Relaxed structures: amorphous Sn58Zn35In7 oxide

A learned potential made each cell by melting and quenching, and DFT then relaxed it at 0 K.

A cell of the glass, with its volume free (In2O60Sn22Zn13), relaxed in r2SCAN+rVV10:
97
Lattice="10.6961 0 0 0 10.6961 0 0 0 10.6961" pbc="T T T"
O 3.195 8.083 0.166
Zn 10.023 1.271 0.276
O 6.554 3.432 0.298
O 9.682 3.431 0.34
O 9.745 7.574 0.474
O 5.435 10.041 0.555
In 6.078 1.362 0.658
Zn 7.373 9.536 0.66
O 10.473 10.143 0.675
O 2.347 3.392 0.869
O 2.855 0.053 1.084
O 8.05 5.668 1.305
O 1.063 5.851 1.309
O 4.175 5.718 1.614
Sn 8 3.716 1.671
Sn 0.563 3.958 1.675
O 4.473 1.941 1.828
O 1.406 8.572 1.809
Sn 2.647 7.028 1.922
O 0.406 1.903 1.954
Sn 2.473 1.728 2.062
O 7.733 1.783 2.101
Sn 10.164 8.84 2.163
Zn 4.244 9.84 2.163
O 8.272 9.484 2.325
O 9.647 4.294 3.021
O 4.148 7.967 3.017
Zn 5.242 3.035 3.064
Zn 8.632 6.124 3.158
Zn 8.903 0.841 3.282
O 6.761 4.328 3.281
O 5.704 10.171 3.344
Sn 5.267 6.111 3.371
O 10.039 7.361 3.582
O 1.438 3.512 3.667
O 6.99 6.979 3.671
O 10.322 10.32 3.731
O 2.718 0.78 3.821
Zn 7.142 8.844 3.756
O 2.052 6.358 3.855
O 4.323 4.423 4.013
O 5.688 2.147 4.667
O 1.843 8.873 4.748
O 8.745 2.2 4.762
Sn 2.596 4.699 4.82
Sn 1.195 0.074 4.859
Sn 10.283 3.452 4.881
Zn 3.742 8.429 4.957
Sn 5.817 0.278 5.123
Sn 0.683 7.265 5.083
O 4.508 6.661 5.344
In 7.118 3.441 5.37
O 7.249 9.615 5.544
O 0.671 5.004 5.701
O 0.62 1.85 5.763
O 8.772 4.734 5.844
O 4.372 9.954 6.154
O 9.804 7.717 6.331
O 3.139 4.659 6.765
O 1.729 7.032 6.828
O 6.243 1.149 6.943
O 6.737 6.761 6.886
O 1.011 10.167 6.917
O 6.015 4.136 6.99
Zn 6.415 8.622 6.97
Sn 4.878 5.82 7.21
Sn 8.613 6.213 7.257
O 3.029 1.713 7.377
Sn 1.391 5.15 7.744
O 9.264 0.097 7.765
Sn 1.116 1.433 7.753
Sn 4.472 0.529 7.916
Zn 2.568 8.418 7.851
Sn 10.129 9.048 7.861
O 0.518 3.31 8.112
O 4.401 7.59 8.122
Sn 7.527 0.71 8.463
O 8.056 2.673 8.455
O 10.24 5.712 8.462
O 6.06 9.796 8.516
O 8.588 7.9 8.604
Sn 6.343 3.672 8.984
O 7.805 5.254 9.029
O 3.339 9.904 9.007
Zn 9.556 3.795 9.083
O 4.816 4.95 9.162
O 0.902 8.481 9.152
O 5.495 1.733 9.281
O 2.094 5.652 9.502
O 0.883 0.814 9.611
Sn 4.862 8.625 9.86
Zn 0.587 6.693 10.23
Sn 8.15 6.754 10.344
O 7.961 0.49 10.406
Zn 3.481 4.755 10.613
Sn 1.639 9.768 10.602
O 6.542 7.818 10.674

A cell of the glass, with its volume free (In4O63Sn22Zn13), relaxed in r2SCAN+rVV10:
102
Lattice="10.7655 0 0 0 10.7655 0 0 0 10.7655" pbc="T T T"
O 5.022 0.66 0.015
O 2.448 2.133 0.039
O 7.173 4.63 0.016
Sn 8.734 3.027 0.072
Zn 0.709 1.523 0.224
O 7.681 9.217 0.317
In 5.461 9.347 0.261
O 9.575 1.19 0.564
Sn 2.9 3.966 0.635
O 1.027 4.792 0.849
O 4.917 3.415 0.859
O 1.446 7.513 0.867
O 3.85 5.819 0.981
O 6.233 7.141 1.18
O 3.517 8.981 1.26
O 7.286 2.141 1.371
O 9.489 6.387 1.37
Sn 5.801 5.185 1.517
Sn 1.447 9.496 1.455
Sn 8.095 7.775 1.633
O 10.017 9.227 1.682
Sn 5.387 1.454 1.792
O 9.576 3.438 1.965
Sn 3.007 7.216 2.25
O 5.913 10.188 2.205
O 0.944 0.598 2.302
O 2.88 3.185 2.517
O 7.305 4.811 2.825
In 0.021 4.994 2.766
O 3.795 0.597 3.043
Zn 9.966 10.594 3.035
Sn 8.05 2.769 3.113
O 2.007 5.837 3.308
O 1.774 8.802 3.306
O 4.848 5.074 3.54
O 7.77 8.263 3.481
Sn 2.117 1.609 3.59
O 6.009 2.333 3.603
O 4.344 7.707 3.715
O 8.666 0.96 3.78
Sn 4.731 9.667 3.777
O 0.977 3.38 4.182
Sn 3.046 4.352 4.191
O 10.077 6.128 4.335
Sn 6.509 4.812 4.713
O 9.999 9.438 4.715
O 6.126 10.586 4.906
O 3.436 2.47 5.008
O 8.124 3.569 4.961
Sn 8.817 7.567 4.98
O 1.325 0.648 5.214
Sn 1.221 9.35 5.29
Sn 8.221 0.113 5.531
Sn 5.402 1.706 5.464
Zn 3.516 7.256 5.549
O 3.329 9.595 5.505
O 7.152 6.444 5.589
Zn 0.196 2.845 5.845
O 3.042 5.318 5.948
O 5.491 3.691 6.047
Zn 0.504 6.023 6.003
O 1.638 7.554 5.961
O 9.621 1.52 6.411
O 8.027 9.09 6.39
O 7.075 1.336 6.713
O 4.962 7.939 6.661
Zn 2.509 1.161 6.767
O 9.721 7.078 6.75
O 4.441 0.769 6.884
Zn 8.251 2.962 6.879
O 10.447 4.44 6.974
O 1.868 2.948 7.243
In 3.766 3.989 7.388
O 0.259 9.691 7.391
In 6.354 6.788 7.561
Sn 4.198 9.571 7.551
O 7.459 4.541 7.709
Zn 10.435 0.764 8.003
Sn 9.267 8.601 7.976
Zn 9.05 5.579 8.08
O 2.693 0.026 8.402
O 4.79 2.674 8.649
O 5.001 5.498 8.559
Zn 6.838 0.579 8.66
Sn 0.763 3.995 8.67
O 7.964 7.217 8.713
O 0.908 6.121 8.836
O 3.149 8.238 8.819
O 8.814 10.471 8.788
Zn 1.504 9.239 8.919
O 5.75 9.725 8.871
Zn 3.039 6.405 9.108
O 10.723 2.237 9.207
Sn 6.238 3.888 9.185
O 7.588 2.313 9.299
O 2.706 4.459 9.378
Zn 3.67 1.296 9.557
O 9.763 4.622 9.807
O 10.2 8.249 9.78
O 0.847 10.315 10.483
Sn 0.052 6.397 10.632
Sn 9.453 10.069 10.683

A cell of the glass, with its volume free (In2O61Sn22Zn14), relaxed in r2SCAN+rVV10:
99
Lattice="10.7579 0 0 0 10.7579 0 0 0 10.7579" pbc="T T T"
Sn 5.957 0.129 0.119
O 4.331 7.526 0.196
Zn 2.443 7.959 0.157
Zn 8.191 8.666 0.209
Zn 6.815 3.443 0.411
Sn 4.733 5.605 0.552
O 8.704 6.878 0.805
O 10.196 9.047 0.8
Zn 2.28 0.353 0.904
Sn 0.194 3.063 0.893
O 8.791 3.096 0.878
O 6.69 5.399 0.942
O 4.225 0.83 0.983
O 4.823 3.711 1.192
O 6.39 9.146 1.176
O 2.1 2.458 1.319
Sn 10.669 6.98 1.324
O 0.553 4.995 1.542
O 6.558 1.616 1.805
O 8.912 0.49 1.897
O 1.662 7.721 2.075
Sn 7.909 5.926 2.461
O 4.458 6.389 2.477
Zn 10.26 10.127 2.496
O 1.473 0 2.628
Sn 8.342 2.226 2.679
Sn 5.451 8.343 2.744
O 3.902 9.581 2.757
O 10.549 2.69 2.874
In 5.066 0.77 3.093
O 9.738 6.409 3.163
In 1.628 1.89 3.528
O 7.861 4.125 3.483
Zn 0.052 4.775 3.451
Sn 2.097 9.012 3.562
O 6.754 7.113 3.684
O 3.593 1.962 3.962
O 6.243 9.888 3.957
O 0.051 9.214 4.15
O 2.025 4.697 4.216
Sn 3.797 5.629 4.237
O 8.639 1.417 4.469
O 3.325 7.558 4.537
O 5.125 4.264 4.744
O 6.077 1.577 4.895
O 10.474 4.063 5.264
Zn 7.113 4.358 5.343
Sn 7.408 0.042 5.401
O 0.92 1.27 5.467
O 2.351 9.666 5.516
Sn 4.486 2.529 5.689
Zn 6.596 7.657 5.716
Sn 9.863 2.175 5.9
Sn 0.318 9.851 6.07
Sn 1.408 4.663 6.193
O 7.765 9.024 6.232
O 3.296 5.826 6.383
O 9.397 0.215 6.489
O 6.842 5.925 6.485
Sn 2.881 7.92 6.575
O 3.74 0.939 6.737
O 8.241 3.222 6.71
O 2.773 3.289 6.7
O 0.791 7.947 6.67
O 4.923 8.483 6.891
O 6.737 0.5 7.34
O 5.397 3.343 7.332
Sn 1.984 1.571 7.548
O 0.237 2.798 7.49
Zn 4.914 10.445 7.46
Zn 4.148 4.807 7.926
O 0.988 5.495 7.862
O 1.005 10.625 7.9
Zn 8.032 9.612 8.133
Sn 6.919 2.35 8.189
O 9.249 5.797 8.3
Zn 10.696 7.175 8.291
Sn 7.284 6.008 8.429
Sn 9.546 3.806 8.59
O 3.01 7.695 8.56
O 9.771 8.899 8.758
O 8.753 1.958 8.966
O 7.032 7.927 9.017
Sn 4.934 8.004 9.031
O 5.339 5.928 9.063
O 7.457 4.14 9.221
O 2.685 1.753 9.366
O 4.967 9.977 9.361
Zn 1.592 5.292 9.696
Sn 0.277 9.999 9.804
O 5.819 2.012 9.911
O 0.231 3.911 9.903
O 3.364 4.581 9.948
O 7.747 10.408 10.047
O 0.833 6.981 10.245
O 2.112 9.74 10.399
O 0.128 1.065 10.696
Zn 8.913 1.068 10.74
Sn 3.717 2.625 10.741

A cell of the glass, with its volume free (In2O60Sn22Zn13), relaxed in r2SCAN+rVV10:
97
Lattice="10.7717 0 0 0 10.7717 0 0 0 10.7717" pbc="T T T"
Zn 5.71 1.743 0.117
O 1.213 10.741 0.134
O 7.773 2.633 0.57
O 0.26 5.431 0.613
O 7.521 8.314 0.601
O 1.812 3.241 0.841
O 5.264 6.48 0.834
O 9.034 0.191 1.017
Zn 10.433 9.608 0.97
O 5.163 3.352 1.223
O 8.036 5.225 1.194
O 5.647 0.258 1.37
Zn 7.276 10.081 1.359
Zn 1.385 1.39 1.458
O 1.497 7.554 1.7
O 3.36 9.427 1.65
In 3.473 6.665 1.795
Sn 7.018 6.837 1.822
Sn 6.897 3.717 2.045
Zn 3.509 3.157 2.054
O 10.565 2.376 2.272
Sn 0.772 4.295 2.372
O 3.033 1.37 2.532
O 2.703 4.886 2.705
O 0.222 10.085 2.784
Sn 9.532 0.789 2.934
Sn 4.416 10.711 2.939
O 8.266 7.628 3.135
O 6.302 5.354 3.161
Sn 1.687 8.77 3.343
O 10.104 5.288 3.351
O 7.784 10.655 3.432
O 7.8 2.748 3.489
O 5.497 9.065 3.676
O 3.229 7.278 3.816
O 5.366 1.128 4.316
O 1.007 3.464 4.337
Zn 7.288 8.951 4.371
O 3.022 9.895 4.361
In 9.592 3.517 4.521
Zn 3.054 5.419 4.582
Sn 9.479 6.884 4.572
O 0.577 7.741 4.677
O 9.416 1.408 4.862
Sn 7.291 1.281 4.97
O 4.466 4.16 4.958
Sn 6.222 5.036 5.241
O 8.277 5.178 5.171
Sn 4.272 8.423 5.217
Zn 4.338 2.271 5.417
O 5.626 6.938 5.505
O 8.493 8.301 5.656
O 6.704 2.984 6.008
O 2.043 5.42 6.213
O 2.681 2.119 6.346
Sn 1.344 3.57 6.338
O 10.102 6.313 6.462
O 7.495 0.115 6.569
O 10.157 3.628 6.586
O 2.837 8.031 6.641
Sn 1.098 7.125 6.849
O 5.174 9.208 6.828
Zn 8.982 9.543 7.116
O 6.76 5.302 7.239
Sn 8.805 5.026 7.283
O 5.034 1.386 7.423
Zn 6.344 7.358 7.382
O 0.134 8.798 7.47
Sn 6.3 3.032 8.069
Sn 6.17 10.451 8.081
Sn 3.261 1.893 8.331
O 8.272 3.343 8.341
Zn 3.799 8.42 8.307
O 7.464 8.774 8.317
O 1.652 3.164 8.406
O 2.393 0.078 8.475
O 4.367 3.707 8.494
O 4.874 6.854 8.594
O 9.678 0.12 8.726
O 0.972 6.048 8.773
Sn 0.643 10.014 8.963
O 8.843 5.953 9.14
O 6.834 1.256 9.273
O 4.85 9.7 9.472
Zn 8.459 7.856 9.712
O 2.25 8.587 9.689
O 6.415 4.348 9.803
Sn 4.721 5.364 9.796
Zn 8.901 1.358 10.013
Sn 1.067 4.193 9.966
O 10.123 3.176 10.132
Sn 8.441 4.267 10.226
O 3.778 1.482 10.274
O 10.349 8.416 10.267
Sn 1.111 7.102 10.503
O 2.871 5.659 10.616
Sn 3.288 10.291 10.573

A cell of the glass, with its volume free (In2O63Sn23Zn14), relaxed in r2SCAN+rVV10:
102
Lattice="10.7712 0 0 0 10.7712 0 0 0 10.7712" pbc="T T T"
O 3.922 0.566 0.044
O 5.926 2.817 0
O 7.222 5.666 0.148
Sn 4.02 8.799 0.086
Sn 8.23 9.451 0.104
Zn 7.711 3.749 0.206
O 2.945 3.37 0.273
O 2.473 7.231 0.314
O 8.031 0.591 0.516
O 1.229 1.355 0.805
O 10.02 8.585 0.768
Zn 10.129 2.193 1.015
Sn 6.01 6.718 1.286
O 2.551 9.576 1.395
O 4.525 5.222 1.595
Zn 5.25 3.316 1.801
O 0.434 3.744 1.771
O 7.652 8.25 1.762
O 4.842 8.23 1.929
O 5.866 0.335 1.967
O 0.521 6.693 1.991
Zn 0.864 10.576 2.024
O 7.292 3.376 2.138
Zn 3.874 0.213 2.178
Sn 2.168 2.824 2.186
Zn 7.611 1.371 2.481
O 9.551 1.358 2.603
Sn 9.525 7.698 2.642
Zn 2.076 8.076 2.567
O 3.957 2.139 2.683
Zn 6.246 9.378 2.755
O 9.16 5.61 2.921
O 2.487 4.621 3.238
O 6.31 6.192 3.233
O 0.303 9.11 3.21
Sn 0.402 5.049 3.302
O 1.299 1.254 3.501
Sn 7.562 4.6 3.715
Sn 4.246 5.584 3.907
O 3.467 10.233 3.925
O 3.044 7.244 4.014
O 5.467 3.953 4.079
O 6.714 1.245 4.207
Sn 10.134 1.873 4.469
O 8.858 7.993 4.488
O 0.249 3.633 4.683
O 6.279 9.142 4.655
O 8.432 3.061 4.813
O 0.386 6.408 4.828
O 9.151 0.138 4.937
Zn 4.274 8.762 4.906
Zn 10.251 9.303 4.962
Sn 2.315 0.518 5.143
Sn 5.228 2.194 5.089
O 3.285 2.22 5.461
O 5.064 6.875 5.504
O 7.858 5.376 5.597
Sn 7.276 10.691 5.647
Zn 2.032 6.563 5.671
In 7.186 7.439 5.768
O 0.621 1.191 6.101
O 3.326 4.987 6.063
Zn 9.873 5.81 6.06
O 5.442 0.493 6.258
O 3.015 9.927 6.457
O 6.056 3.235 6.634
O 0.232 9.209 6.723
Sn 8.101 3.551 6.784
O 7.837 9.233 6.862
Zn 2.831 3.348 6.996
O 8.778 1.696 7.193
O 9.956 4.307 7.35
Sn 4.437 6.208 7.347
O 2.706 7.253 7.344
O 8.966 6.873 7.396
O 6.273 6.797 7.779
Zn 4.578 0.054 7.933
Sn 10.509 1.042 7.974
Sn 9.472 8.726 7.985
Sn 1.952 9.071 7.951
O 3.563 2.085 8.294
O 7.439 4.249 8.613
In 5.513 3.038 8.683
O 1.437 0.138 8.766
O 6.081 1 8.779
O 0.884 2.607 8.757
O 4.158 4.782 8.777
O 3.698 9.317 8.948
Sn 7.759 6.22 9.03
O 0.489 8.13 9.013
O 9.474 10.433 9.048
Sn 10.564 4.235 9.263
O 8.193 8.124 9.464
O 1.394 5.332 9.828
Sn 2.421 1.604 9.906
O 9.661 5.895 9.97
O 9.362 3.03 10.291
O 4.841 6.925 10.323
O 6.075 9.469 10.541
Sn 3.355 5.385 10.599
Sn 5.992 0.728 10.728
Sn 0.461 7.047 10.679
